Relaxed structures from a DFT study of one Ta atom on free-standing monolayer 1H-WSe2 with O in place of one Se of the upper face

They can include metastable forms and reference structures, such as a clean host or a free molecule. Learned potentials proposed many of the starting structures, and made any amorphous part.

A slab (OSe53TaW27, net moment 3 μB), relaxed in r2SCAN+rVV10:
82
Lattice="14.8463 8.5715 0 -14.8463 8.5715 0 0 0 17" pbc="T T F"
Se 0.017 0.022 5.922
Se -1.645 2.858 6.124
Se 1.679 2.87 6.111
Se -9.88 5.733 6.138
Se 0.015 5.738 6.138
Se -11.532 8.608 6.111
Se 1.642 14.307 6.124
Se -4.941 2.873 6.161
Se 4.977 2.886 6.153
Se -6.583 5.735 6.163
Se -3.286 5.72 6.163
Se 3.317 5.732 6.156
Se 6.619 5.741 6.176
Se 9.927 5.743 6.213
Se -8.234 8.596 6.156
Se -4.931 8.591 6.174
Se -1.64 8.59 6.168
Se 1.665 8.592 6.163
Se 4.964 8.595 6.174
Se 8.265 8.594 6.175
Se 11.567 8.582 6.189
Se -3.282 11.45 6.175
Se 0.007 11.445 6.161
Se 6.609 11.446 6.168
Se -6.575 11.451 6.176
Se 3.301 11.455 6.164
Se -1.641 14.315 6.19
W -1.505 0.922 7.738
W 1.577 0.922 7.718
W 0.036 15.397 7.739
W -6.587 3.833 7.83
W -3.277 3.803 7.82
W 0.021 3.812 7.779
W 3.308 3.811 7.808
W 6.614 3.831 7.837
W -11.545 6.701 7.779
W -8.244 6.69 7.818
W -4.932 6.678 7.832
W -1.63 6.672 7.822
W 1.661 6.676 7.818
W 4.954 6.684 7.835
W 8.256 6.704 7.849
W -9.902 9.549 7.808
W -6.591 9.538 7.834
W -3.282 9.543 7.842
W 0.016 9.54 7.83
W 6.614 9.547 7.842
W 3.308 9.551 7.832
W 9.909 9.556 7.834
W -4.923 12.387 7.848
W -1.627 12.393 7.834
W 1.645 12.421 7.82
W 4.953 12.412 7.822
W 11.577 6.696 7.875
O 0.043 0.037 8.773
Se -1.579 2.813 9.449
Se 1.631 2.796 9.436
Se -11.62 8.604 9.436
Se 1.636 14.387 9.449
Se -4.931 2.887 9.498
Se 4.946 2.868 9.484
Se -6.595 5.74 9.492
Se -3.273 5.709 9.489
Se 0.018 5.699 9.473
Se 3.298 5.709 9.486
Se 6.596 5.735 9.507
Se -9.912 5.756 9.473
Se -8.264 8.591 9.486
Se -4.937 8.582 9.5
Se -1.63 8.575 9.495
Se 1.663 8.58 9.492
Se 4.954 8.594 9.5
Se 8.271 8.606 9.518
Se 11.662 8.698 9.53
Se -6.592 11.434 9.507
Se -3.268 11.449 9.518
Se 0.025 11.447 9.498
Se 3.297 11.472 9.489
Se 6.601 11.462 9.495
Se -1.493 14.34 9.531
Se 9.854 5.701 9.58
Ta 11.613 6.717 11.078

A slab (OSe53TaW27, net moment 3 μB), relaxed in r2SCAN+rVV10:
82
Lattice="14.8463 8.5715 0 -14.8463 8.5715 0 0 0 17" pbc="T T F"
Se -0.001 5.719 6.646
Se -1.666 8.565 6.639
Se 1.664 8.566 6.64
Se -0.002 11.41 6.626
Se -1.786 14.248 6.57
Se 1.778 14.251 6.579
Se -1.659 2.851 6.668
Se 1.658 2.852 6.668
Se -9.886 5.724 6.707
Se -6.613 5.708 6.694
Se -3.317 5.711 6.664
Se 3.315 5.713 6.664
Se 6.61 5.708 6.693
Se 9.883 5.724 6.707
Se -11.59 8.585 6.738
Se -8.281 8.576 6.711
Se -4.988 8.561 6.669
Se 4.985 8.563 6.67
Se 8.278 8.577 6.711
Se 11.59 8.584 6.738
Se -9.897 11.414 6.702
Se -6.61 11.426 6.694
Se -3.328 11.405 6.663
Se 3.325 11.407 6.664
Se 6.607 11.427 6.695
Se 9.895 11.413 6.702
Se 0.001 17.007 6.798
W -0.009 14.826 8.208
W -3.297 3.823 8.345
W -0.001 3.826 8.324
W 3.295 3.824 8.345
W -4.958 6.667 8.342
W -1.654 6.671 8.312
W 1.652 6.672 8.312
W 4.955 6.668 8.343
W -3.319 9.493 8.319
W -0.002 9.508 8.298
W 3.316 9.495 8.32
W -1.655 12.374 8.292
W 1.652 12.373 8.295
W -1.612 1.022 8.375
W 1.614 1.025 8.375
W -6.596 3.807 8.365
W 6.594 3.808 8.364
W -11.532 6.661 8.384
W -8.246 6.668 8.374
W 8.243 6.669 8.373
W -9.927 9.526 8.387
W -6.613 9.521 8.36
W 6.611 9.522 8.36
W 9.926 9.524 8.387
W -4.955 12.376 8.353
W 4.951 12.377 8.355
W -3.312 15.228 8.382
O 0.001 0.62 9.71
Se -4.936 2.871 10.031
Se -1.648 2.926 10.023
Se 1.647 2.928 10.024
Se 4.934 2.873 10.031
Se -9.875 5.701 10.039
Se -6.587 5.714 10.027
Se -3.293 5.733 9.998
Se -0.001 5.736 9.979
Se 3.291 5.735 9.998
Se 6.585 5.715 10.027
Se 9.873 5.701 10.037
Se -8.261 8.576 10.04
Se -4.954 8.565 10.011
Se -1.648 8.569 9.975
Se 1.645 8.57 9.975
Se 4.951 8.566 10.012
Se 8.26 8.576 10.04
Se -6.598 11.425 10.026
Se -3.286 11.395 9.979
Se -0.002 11.403 9.965
Se 3.284 11.396 9.981
Se 6.596 11.425 10.026
Se -11.628 8.587 10.057
Se 11.629 8.584 10.056
Se -1.753 14.207 10.116
Se 1.747 14.21 10.114
Ta -0.004 16.048 10.43

A slab (OSe53TaW27, net moment 3 μB), relaxed in r2SCAN+rVV10:
82
Lattice="14.8463 8.5715 0 -14.8463 8.5715 0 0 0 17" pbc="T T F"
Se -0.001 17.117 5.921
Se -11.56 8.568 6.124
Se 11.558 8.568 6.124
Se -4.953 14.262 6.137
Se -1.637 14.254 6.11
Se 1.635 14.254 6.11
Se 4.951 14.262 6.137
Se -1.64 2.835 6.189
Se 1.638 2.835 6.189
Se -6.599 5.697 6.167
Se -3.3 5.689 6.174
Se -0.001 5.674 6.213
Se 3.298 5.689 6.175
Se 6.596 5.697 6.168
Se -4.952 8.547 6.173
Se -1.653 8.54 6.176
Se 1.651 8.54 6.176
Se 4.95 8.547 6.173
Se -8.261 8.557 6.163
Se 8.259 8.557 6.163
Se -9.899 11.415 6.161
Se -6.6 11.405 6.162
Se -3.296 11.405 6.155
Se -0.001 11.389 6.152
Se 3.294 11.404 6.156
Se 6.597 11.405 6.162
Se 9.897 11.415 6.16
W -13.306 9.414 7.738
W 13.304 9.414 7.738
W -0.001 15.316 7.717
W -3.312 3.785 7.833
W 3.31 3.784 7.834
W -8.264 6.648 7.821
W -4.952 6.643 7.841
W -1.669 6.642 7.848
W 1.666 6.642 7.849
W 4.949 6.643 7.841
W 8.262 6.648 7.821
W -9.926 9.509 7.82
W -6.608 9.504 7.831
W -3.302 9.511 7.834
W -0.001 9.499 7.837
W 3.3 9.511 7.834
W 6.606 9.504 7.831
W 9.923 9.509 7.819
W -8.245 12.36 7.83
W -4.942 12.367 7.817
W -1.637 12.373 7.807
W 1.635 12.373 7.807
W 4.94 12.367 7.817
W 8.242 12.36 7.829
W -3.282 15.219 7.778
W 3.28 15.219 7.778
W -0.001 3.769 7.875
O -0.001 17.088 8.772
Se -11.632 8.533 9.449
Se 11.63 8.533 9.449
Se -1.597 14.333 9.435
Se 1.595 14.333 9.435
Se -1.693 2.695 9.529
Se 1.689 2.695 9.529
Se -6.617 5.696 9.494
Se -3.309 5.677 9.517
Se 3.306 5.677 9.518
Se 6.615 5.696 9.495
Se -8.277 8.552 9.488
Se -4.957 8.556 9.499
Se -1.66 8.563 9.506
Se 1.657 8.564 9.507
Se 4.955 8.556 9.5
Se 8.275 8.552 9.488
Se -9.891 11.399 9.498
Se -6.589 11.413 9.491
Se -3.286 11.433 9.485
Se -0.001 11.426 9.484
Se 3.284 11.433 9.486
Se 6.588 11.413 9.491
Se 9.89 11.399 9.497
Se -4.917 14.278 9.472
Se 4.915 14.278 9.472
Se -0.002 5.76 9.582
Ta -0.002 3.725 11.079

A slab (OSe53TaW27, net moment 3 μB), relaxed in r2SCAN+rVV10:
82
Lattice="14.8463 8.5715 0 -14.8463 8.5715 0 0 0 17" pbc="T T F"
Ta -0.091 2.02 5.806
Se -0.004 0.002 7.522
Se -1.636 2.841 7.814
Se 1.644 2.85 7.78
Se 4.958 2.866 7.84
Se -3.304 5.72 7.846
Se 0.003 5.725 7.834
Se -11.554 8.585 7.791
Se -8.254 8.576 7.849
Se 11.551 8.579 7.798
Se 9.884 11.431 7.834
Se -4.946 14.281 7.839
Se -1.627 14.271 7.818
Se 1.624 14.271 7.814
Se 4.944 14.282 7.834
Se -6.602 5.718 7.853
Se 3.306 5.716 7.857
Se 6.601 5.718 7.86
Se -4.95 8.575 7.864
Se -1.65 8.569 7.865
Se 1.653 8.569 7.866
Se 4.95 8.572 7.867
Se 8.253 8.573 7.853
Se -6.594 11.428 7.859
Se -3.292 11.427 7.859
Se 0 11.416 7.856
Se 3.291 11.426 7.858
Se 6.592 11.426 7.856
W 13.298 9.446 9.403
W -13.301 9.461 9.391
W 0 15.328 9.439
W -3.305 3.797 9.493
W 0.009 3.802 9.482
W 3.3 3.794 9.508
W -8.263 6.669 9.51
W -4.949 6.663 9.521
W -1.646 6.65 9.517
W 1.648 6.653 9.521
W 4.951 6.664 9.529
W 8.263 6.668 9.517
W -9.927 9.531 9.495
W -6.607 9.524 9.524
W -3.299 9.526 9.53
W 0.001 9.521 9.53
W 3.299 9.526 9.532
W 6.607 9.524 9.526
W 9.927 9.529 9.498
W -8.246 12.38 9.521
W -4.939 12.387 9.52
W -1.637 12.39 9.515
W 1.636 12.392 9.513
W 4.939 12.388 9.516
W 8.246 12.38 9.514
W -3.274 15.248 9.475
W 3.27 15.25 9.468
O 0.002 17.128 10.419
Se -1.612 2.767 11.114
Se 1.612 2.762 11.121
Se -11.651 8.582 11.118
Se 11.646 8.579 11.129
Se -1.6 14.354 11.146
Se 1.602 14.355 11.143
Se 4.935 2.849 11.176
Se -4.933 2.852 11.17
Se -9.936 5.737 11.162
Se -6.61 5.716 11.18
Se -3.294 5.684 11.178
Se 0 5.678 11.178
Se 3.294 5.687 11.185
Se 6.61 5.715 11.187
Se -8.284 8.575 11.174
Se -4.955 8.568 11.19
Se -1.65 8.557 11.19
Se 1.651 8.56 11.193
Se 4.955 8.572 11.194
Se 8.284 8.577 11.177
Se -6.595 11.432 11.187
Se -3.287 11.444 11.189
Se 0.001 11.44 11.189
Se 3.287 11.448 11.187
Se 6.595 11.436 11.184
Se -4.912 14.306 11.169

A slab (OSe53TaW27, net moment 3 μB), relaxed in r2SCAN+rVV10:
82
Lattice="14.8463 8.5715 0 -14.8463 8.5715 0 0 0 17" pbc="T T F"
Se -1.701 3.082 6.693
Se -6.62 5.745 6.734
Se 11.5 8.538 6.714
Se 6.583 11.396 6.74
Se 9.858 11.448 6.742
Se 3.261 5.632 6.846
Se -0.005 5.712 6.826
Se 6.581 5.695 6.812
Se 9.921 5.732 6.814
Se -3.341 5.808 6.759
Se -11.526 8.53 6.773
Se 1.637 8.532 6.805
Se 4.931 8.516 6.781
Se -8.262 8.597 6.796
Se -4.961 8.643 6.757
Se -1.656 8.6 6.78
Se 8.228 8.553 6.762
Se -0.003 11.429 6.793
Se 3.302 11.381 6.754
Se -6.613 11.466 6.796
Se -3.289 11.476 6.797
Se -1.587 14.321 6.826
Se 1.685 14.261 6.79
Se 4.957 14.262 6.768
Se 4.895 2.84 6.85
Se -0.075 0.072 7.023
Se 1.548 2.712 7.037
W -1.956 1.293 8.354
W -3.374 3.896 8.405
W -8.243 6.66 8.428
W -5 6.739 8.412
W 3.302 9.495 8.444
W 6.587 9.501 8.429
W 9.87 9.52 8.418
W -6.595 9.557 8.447
W -3.305 9.56 8.445
W 1.691 12.337 8.444
W 4.954 12.338 8.417
W 8.21 12.401 8.397
W 3.276 3.755 8.538
W -11.491 6.639 8.476
W 1.629 6.644 8.499
W 4.928 6.637 8.476
W -1.669 6.713 8.457
W 8.244 6.675 8.458
W 11.584 6.692 8.473
W -9.906 9.489 8.502
W -0.007 9.525 8.456
W -8.262 12.371 8.486
W -4.949 12.4 8.468
W -1.634 12.406 8.474
W 0.116 15.153 8.517
W -0.159 3.887 8.571
W -12.998 9.258 8.658
O 0.491 16.615 9.878
Se -6.606 5.72 10.083
Se 6.601 5.717 10.135
Se 9.91 5.74 10.122
Se -3.382 5.809 10.081
Se -8.203 8.554 10.116
Se -4.958 8.613 10.108
Se -1.67 8.61 10.123
Se 1.648 8.578 10.126
Se 4.95 8.556 10.114
Se 8.243 8.583 10.109
Se 11.566 8.618 10.134
Se -6.594 11.441 10.136
Se 0.018 11.425 10.119
Se 3.331 11.385 10.107
Se 6.6 11.412 10.081
Se -3.293 11.453 10.128
Se 9.823 11.451 10.064
Se 5.003 14.218 10.102
Ta -0.257 1.17 10.209
Se 3.286 5.695 10.168
Se -0.05 5.801 10.191
Se -9.887 11.399 10.174
Se 1.752 14.167 10.153
Se -1.609 14.319 10.152
Se 1.589 2.849 10.307
Se -1.877 3.124 10.287
Se -11.368 8.426 10.296

A slab (OSe53TaW27, net moment 3 μB), relaxed in r2SCAN+rVV10:
82
Lattice="14.8463 8.5715 0 -14.8463 8.5715 0 0 0 17" pbc="T T F"
Se -0.004 16.555 5.628
Ta 0 0.747 7.53
Se -1.623 2.815 7.94
Se 1.621 2.816 7.941
Se -9.91 5.725 8.009
Se -6.604 5.718 8.013
Se -3.301 5.695 8.011
Se -0.001 5.712 7.993
Se 3.299 5.695 8.011
Se 6.602 5.718 8.014
Se 9.908 5.725 8.009
Se -11.598 8.574 8.008
Se -8.271 8.578 8.02
Se -4.949 8.58 8.013
Se -1.651 8.581 8.007
Se 1.649 8.581 8.007
Se 4.947 8.58 8.014
Se 8.268 8.578 8.02
Se 11.596 8.575 8.008
Se -9.894 11.42 8.01
Se -6.597 11.433 8.016
Se 6.595 11.433 8.016
Se 9.891 11.419 8.01
Se -3.283 11.461 8.009
Se -0.001 11.459 8.003
Se 3.281 11.461 8.009
Se -1.605 14.367 7.99
Se 1.603 14.367 7.99
W -0.001 15.503 9.581
W -6.595 3.811 9.678
W -3.288 3.766 9.67
W -0.001 3.788 9.654
W 3.286 3.766 9.67
W 6.593 3.811 9.679
W -11.57 6.691 9.667
W -8.258 6.669 9.68
W -4.946 6.665 9.673
W -1.646 6.657 9.662
W 1.644 6.657 9.662
W 4.944 6.665 9.673
W 8.256 6.669 9.68
W 11.568 6.691 9.667
W -13.293 9.44 9.695
W 13.291 9.44 9.694
W -9.934 9.529 9.685
W -6.605 9.527 9.678
W -3.294 9.543 9.672
W -0.001 9.541 9.668
W 3.292 9.543 9.672
W 6.603 9.527 9.678
W 9.931 9.529 9.685
W -4.941 12.394 9.675
W -1.628 12.434 9.668
W 1.626 12.434 9.668
W 4.939 12.394 9.675
O -0.001 0.036 10.767
Se -1.605 2.81 11.34
Se 1.603 2.811 11.341
Se -4.932 2.859 11.345
Se 4.93 2.858 11.345
Se -6.599 5.719 11.342
Se -3.291 5.686 11.325
Se -0.001 5.693 11.321
Se 3.289 5.686 11.326
Se 6.597 5.719 11.342
Se -8.265 8.577 11.341
Se -4.943 8.578 11.336
Se -1.648 8.573 11.329
Se 1.645 8.573 11.329
Se 4.941 8.578 11.337
Se 8.263 8.577 11.342
Se -6.595 11.435 11.341
Se 6.593 11.435 11.341
Se -3.276 11.463 11.334
Se -0.001 11.461 11.332
Se 3.274 11.463 11.334
Se -4.927 14.296 11.338
Se 4.925 14.296 11.338
Se -1.568 14.398 11.299
Se 1.566 14.398 11.299
Se -11.585 8.55 11.372
Se 11.583 8.55 11.371

A slab (OSe53TaW27, net moment 3 μB), relaxed in r2SCAN+rVV10:
82
Lattice="14.8463 8.5715 0 -14.8463 8.5715 0 0 0 17" pbc="T T F"
Se 11.636 8.261 6.319
Se -14.45 8.4 6.567
Se -11.165 8.422 6.78
Se -1.741 3.066 6.852
Se 1.805 14.181 6.94
Se 1.591 2.785 6.964
Se -3.324 5.825 7.047
Se -0.021 5.878 6.953
Se -8.09 8.545 7.04
Se -9.877 11.419 7.014
Se 0.02 11.451 7.048
Se 5.109 14.167 7.018
Se -1.56 14.33 6.967
Se -6.524 5.65 7.109
Se 3.265 5.694 7.063
Se 6.563 5.722 7.114
Se 9.824 5.755 7.081
Se 4.909 8.544 7.13
Se -4.902 8.612 7.087
Se -1.655 8.647 7.078
Se 1.644 8.598 7.087
Se 3.349 11.381 7.071
Se -6.586 11.453 7.06
Se -3.289 11.5 7.06
Se 8.158 8.574 7.177
Se 6.636 11.349 7.158
Se 9.922 11.295 7.164
W 11.843 9.71 8.193
Ta -0.313 1.425 8.37
W -12.77 9.189 8.444
W 0.188 15.297 8.497
W -0.086 4.054 8.615
W -11.384 6.62 8.606
W 11.567 6.838 8.553
W -9.799 9.467 8.65
W 3.26 3.732 8.656
W -3.344 3.971 8.722
W -8.176 6.645 8.72
W -1.65 6.724 8.729
W 1.603 6.667 8.728
W -6.54 9.558 8.739
W -3.279 9.604 8.748
W -0.003 9.572 8.739
W -8.265 12.35 8.725
W -4.95 12.415 8.73
W 1.702 12.382 8.694
W -1.612 12.474 8.688
W 4.879 6.629 8.774
W -4.92 6.709 8.768
W 8.183 6.69 8.808
W 3.268 9.518 8.774
W 4.979 12.337 8.758
W 8.261 12.353 8.834
W 6.498 9.468 8.863
W 9.497 9.508 9.059
O -14.443 8.461 9.505
Se 1.507 2.62 10.129
Se -1.727 2.715 10.167
Se -1.531 14.534 10.203
Se 9.983 5.787 10.326
Se -9.949 11.367 10.337
Se 1.715 14.36 10.271
Se 3.216 5.596 10.377
Se 6.533 5.641 10.425
Se -9.843 5.696 10.372
Se -6.581 5.739 10.435
Se -0.032 5.743 10.44
Se -3.277 5.787 10.446
Se -11.405 8.467 10.355
Se -8.188 8.572 10.374
Se -4.91 8.633 10.423
Se -1.645 8.635 10.407
Se 1.605 8.571 10.414
Se 11.437 8.593 10.358
Se 3.285 11.445 10.42
Se -6.591 11.463 10.405
Se -3.253 11.546 10.388
Se 0.012 11.518 10.371
Se -4.969 2.965 10.549
Se 4.816 8.506 10.482
Se 6.566 11.422 10.485
Se 7.983 8.44 10.681

A slab (OSe53TaW27, net moment 3 μB), relaxed in r2SCAN+rVV10:
82
Lattice="14.8463 8.5715 0 -14.8463 8.5715 0 0 0 17" pbc="T T F"
Se -0.258 16.887 6.054
Se 1.771 3.238 6.237
Se 11.367 8.494 6.367
Se 1.595 14.211 6.392
Se -1.541 2.797 6.485
Se -4.929 2.86 6.52
Se -9.833 5.723 6.472
Se -0.002 5.914 6.459
Se 6.618 11.432 6.55
Se -5.032 14.227 6.53
Se -1.748 14.166 6.45
Se -6.597 5.739 6.594
Se -3.278 5.715 6.551
Se 6.572 5.714 6.598
Se 3.34 5.836 6.57
Se -4.967 8.562 6.598
Se -1.667 8.616 6.588
Se 1.657 8.645 6.578
Se 4.943 8.611 6.585
Se 8.198 8.569 6.557
Se -9.868 11.401 6.643
Se -6.621 11.396 6.608
Se -3.335 11.396 6.57
Se 0.006 11.421 6.566
Se 3.29 11.447 6.564
Se -8.34 8.618 6.685
Se -11.801 8.732 7.031
Ta 0.724 1.468 7.629
W 13.067 9.242 7.982
W -0.075 15.184 8.016
W 0.115 4.061 8.094
W 11.491 6.644 8.13
W 3.23 15.041 8.091
W -6.573 3.798 8.214
W -3.237 3.764 8.159
W 3.373 3.908 8.203
W -4.919 6.651 8.246
W -1.633 6.694 8.226
W 1.635 6.742 8.226
W 8.236 6.67 8.229
W 9.905 9.501 8.174
W 6.593 9.552 8.24
W -4.964 12.366 8.244
W -1.669 12.374 8.208
W 4.959 12.402 8.199
W 1.638 12.458 8.197
W 6.607 3.82 8.281
W -8.279 6.671 8.264
W 4.948 6.728 8.267
W -6.594 9.505 8.288
W -3.316 9.529 8.261
W -0.001 9.555 8.254
W 3.299 9.571 8.254
W -9.918 9.587 8.437
O -0.046 17.002 9.024
W -12.808 8.403 9.312
Se -1.475 2.677 9.628
Se 1.667 2.778 9.713
Se -4.873 2.836 9.842
Se 11.567 8.52 9.84
Se -1.662 14.337 9.792
Se -3.248 5.635 9.869
Se -6.586 5.69 9.892
Se 9.902 5.721 9.873
Se 0.012 5.763 9.921
Se 3.279 5.771 9.908
Se 6.609 5.755 9.924
Se -4.929 8.538 9.936
Se -1.652 8.584 9.913
Se 1.652 8.622 9.921
Se 4.953 8.628 9.93
Se 8.268 8.593 9.877
Se -6.585 11.425 9.94
Se -3.295 11.445 9.912
Se 0.007 11.491 9.888
Se 3.292 11.507 9.882
Se 6.61 11.462 9.889
Se 4.871 14.302 9.86
Se 4.943 2.991 9.976
Se -8.209 8.544 9.976
Se 1.538 14.507 9.956
Se -11.195 8.889 10.946

A slab (OSe53TaW27, net moment 3 μB), relaxed in r2SCAN+rVV10:
82
Lattice="14.8463 8.5715 0 -14.8463 8.5715 0 0 0 17" pbc="T T F"
Se -0.433 16.862 6.27
Se 1.802 3.24 6.506
Se 11.255 8.482 6.638
Se -1.577 2.85 6.732
Se -4.969 2.869 6.82
Se 0.024 5.917 6.776
Se -5.059 14.22 6.84
Se -1.757 14.155 6.757
Se -6.578 5.735 6.929
Se -3.26 5.745 6.851
Se 6.546 5.706 6.925
Se 3.342 5.83 6.908
Se -4.925 8.575 6.912
Se -1.62 8.643 6.921
Se 4.909 8.622 6.946
Se 8.132 8.563 6.869
Se 1.672 8.669 6.948
Se -6.614 11.401 6.924
Se -3.309 11.41 6.905
Se 6.584 11.445 6.929
Se 0.053 11.492 6.947
Se -9.846 5.741 6.965
Se -8.262 8.565 7.007
Se -9.858 11.376 6.961
Se 3.289 11.509 6.991
Se 1.74 14.397 7.004
Se -11.729 8.675 7.399
Ta 0.623 1.434 7.705
W 12.927 9.317 8.233
W -3.252 3.78 8.442
W 0.103 4.029 8.38
W 11.461 6.649 8.427
W -0.229 15.295 8.376
W 3.359 3.873 8.511
W -1.605 6.694 8.539
W 8.211 6.666 8.546
W 9.844 9.5 8.47
W -6.56 3.799 8.553
W -4.886 6.66 8.562
W 1.639 6.725 8.566
W 4.939 6.714 8.613
W -6.546 9.513 8.606
W -3.285 9.535 8.585
W 6.576 9.535 8.591
W 0.014 9.589 8.613
W 3.301 9.588 8.64
W -8.239 12.381 8.607
W -4.964 12.371 8.562
W -1.664 12.403 8.559
W 4.989 12.407 8.638
W 1.64 12.493 8.632
W -8.193 6.643 8.658
W -11.321 6.617 8.785
W -9.804 9.549 8.757
O 14.49 8.505 9.378
W -13.197 8.502 9.475
Se 1.632 2.616 9.939
Se -1.529 2.705 9.912
Se -4.861 2.829 10.147
Se 11.503 8.54 10.123
Se -3.222 5.634 10.171
Se 0.017 5.713 10.234
Se 3.268 5.72 10.24
Se 9.887 5.729 10.183
Se -1.633 8.578 10.243
Se 8.255 8.575 10.207
Se -3.298 11.453 10.238
Se -1.722 14.369 10.155
Se 4.944 2.942 10.294
Se -6.486 5.676 10.252
Se 6.605 5.736 10.256
Se -4.885 8.545 10.256
Se -8.089 8.56 10.329
Se 1.645 8.606 10.276
Se 4.947 8.606 10.293
Se -6.572 11.435 10.262
Se 6.668 11.418 10.26
Se -0.014 11.515 10.273
Se 3.287 11.509 10.301
Se 1.529 14.569 10.274
Se -9.726 5.619 10.405
Se -11.087 8.445 10.73

A slab (OSe53TaW27, net moment 3 μB), relaxed in r2SCAN+rVV10:
82
Lattice="14.8463 8.5715 0 -14.8463 8.5715 0 0 0 17" pbc="T T F"
Se -1.9 14.18 6.414
Se 0.01 0.059 6.576
Se 1.861 14.135 6.566
Se -4.964 2.87 6.711
Se -1.667 2.9 6.682
Se 1.657 2.913 6.663
Se -3.333 5.745 6.695
Se 3.309 5.708 6.723
Se 6.592 5.679 6.729
Se 9.845 5.711 6.691
Se -0.014 5.751 6.681
Se 4.988 8.544 6.709
Se -5.006 8.577 6.734
Se -1.677 8.587 6.686
Se 1.658 8.562 6.684
Se 8.261 8.565 6.718
Se 11.568 8.633 6.662
Se -6.639 11.406 6.742
Se -3.334 11.397 6.676
Se 0.053 11.415 6.682
Se 3.345 11.382 6.748
Se 6.607 11.424 6.733
Se -6.632 5.725 6.752
Se -8.333 8.575 6.791
Se -9.932 11.374 6.779
Se 4.941 14.286 6.8
Se -11.671 8.51 6.908
W -0.014 15.014 7.796
W -1.595 1.001 8.331
W 0.002 3.856 8.348
W 11.566 6.7 8.272
W -0.003 9.513 8.344
W -1.634 12.404 8.262
W 1.48 1.156 8.431
W -3.312 3.845 8.359
W 3.27 3.816 8.406
W 6.577 3.795 8.419
W -8.26 6.672 8.447
W -4.962 6.676 8.395
W -1.67 6.689 8.353
W 1.639 6.677 8.361
W 4.964 6.654 8.388
W 8.244 6.66 8.384
W -6.639 9.52 8.426
W -3.32 9.527 8.368
W 3.325 9.461 8.368
W 6.622 9.512 8.391
W 9.927 9.527 8.366
W -4.953 12.38 8.362
W 1.707 12.369 8.414
W 4.981 12.35 8.428
W 8.248 12.375 8.401
W -9.968 9.506 8.474
W 3.238 15.066 8.544
O -0.081 0.569 9.682
Se -1.475 14.403 9.838
Ta 0.737 15.936 9.892
Se -4.924 2.853 10.039
Se -1.663 2.898 10.003
Se -3.297 5.733 10.039
Se -0.025 5.75 10.021
Se 3.288 5.74 10.045
Se -1.658 8.587 10.022
Se 1.635 8.567 10.028
Se 8.289 8.564 10.046
Se 11.638 8.575 9.989
Se 3.343 11.311 10.046
Se -0.025 11.427 9.988
Se -3.255 11.471 9.99
Se -4.886 14.308 9.996
Se 4.91 2.867 10.097
Se 1.6 2.982 10.113
Se -6.582 5.706 10.078
Se 6.607 5.71 10.067
Se 4.976 8.544 10.053
Se -8.287 8.575 10.12
Se -4.953 8.584 10.061
Se -6.587 11.442 10.067
Se 6.632 11.395 10.081
Se 5.002 14.239 10.132
Se -11.736 8.561 10.16
Se 1.992 13.875 10.586

A slab (OSe53TaW27, net moment 3 μB), relaxed in r2SCAN+rVV10:
82
Lattice="14.8463 8.5715 0 -14.8463 8.5715 0 0 0 17" pbc="T T F"
Se -0.001 0.039 5.976
Se -11.488 8.538 6.014
Se 11.486 8.538 6.014
Se -4.951 2.869 6.091
Se -1.652 2.897 6.053
Se 1.65 2.898 6.053
Se 4.949 2.869 6.091
Se -6.59 5.72 6.104
Se -3.302 5.713 6.117
Se -0.001 5.726 6.111
Se 3.3 5.713 6.117
Se 6.588 5.72 6.104
Se -8.231 8.574 6.096
Se -4.938 8.579 6.115
Se -1.648 8.58 6.123
Se 1.646 8.58 6.123
Se 4.936 8.579 6.115
Se 8.228 8.574 6.096
Se -6.597 11.43 6.105
Se -3.288 11.443 6.111
Se -0.001 11.445 6.113
Se 3.286 11.443 6.111
Se 6.595 11.43 6.105
Se -4.96 14.277 6.088
Se -1.619 14.319 6.089
Se 1.617 14.319 6.089
Se 4.958 14.277 6.088
W -13.161 9.507 7.631
W 13.159 9.506 7.631
W -0.001 3.802 7.748
W -11.548 6.682 7.73
W 11.546 6.682 7.73
W -9.904 9.525 7.74
W 9.901 9.525 7.74
W -0.001 15.387 7.737
W -6.598 3.812 7.767
W -3.3 3.788 7.761
W 3.298 3.788 7.761
W 6.596 3.812 7.767
W -8.247 6.667 7.761
W -4.948 6.671 7.78
W -1.65 6.665 7.783
W 1.648 6.665 7.783
W 4.946 6.671 7.78
W 8.245 6.667 7.76
W -6.596 9.528 7.773
W -3.295 9.54 7.783
W -0.001 9.54 7.785
W 3.293 9.54 7.783
W 6.594 9.528 7.773
W -4.947 12.388 7.768
W -1.641 12.419 7.769
W 1.638 12.419 7.769
W 4.945 12.388 7.768
Se -9.914 5.729 9.418
Se -6.605 5.717 9.437
Se -3.301 5.697 9.437
Se -0.001 5.701 9.437
Se 3.299 5.697 9.437
Se 6.603 5.717 9.436
Se 9.912 5.729 9.418
Se -11.583 8.564 9.386
Se -8.264 8.575 9.423
Se -4.948 8.581 9.444
Se -1.65 8.579 9.449
Se 1.647 8.579 9.449
Se 4.946 8.581 9.444
Se 8.261 8.575 9.423
Se 11.58 8.564 9.386
Se -9.895 11.415 9.425
Se -6.597 11.436 9.435
Se 6.595 11.436 9.435
Se 9.892 11.415 9.425
Se -3.287 11.462 9.439
Se -0.001 11.467 9.441
Se 3.285 11.462 9.439
Se -1.613 14.381 9.404
Se 1.611 14.381 9.404
Se -1.618 2.811 9.453
Se 1.615 2.812 9.453
Ta -0.001 0.667 9.728
O -0.001 16.652 11.024
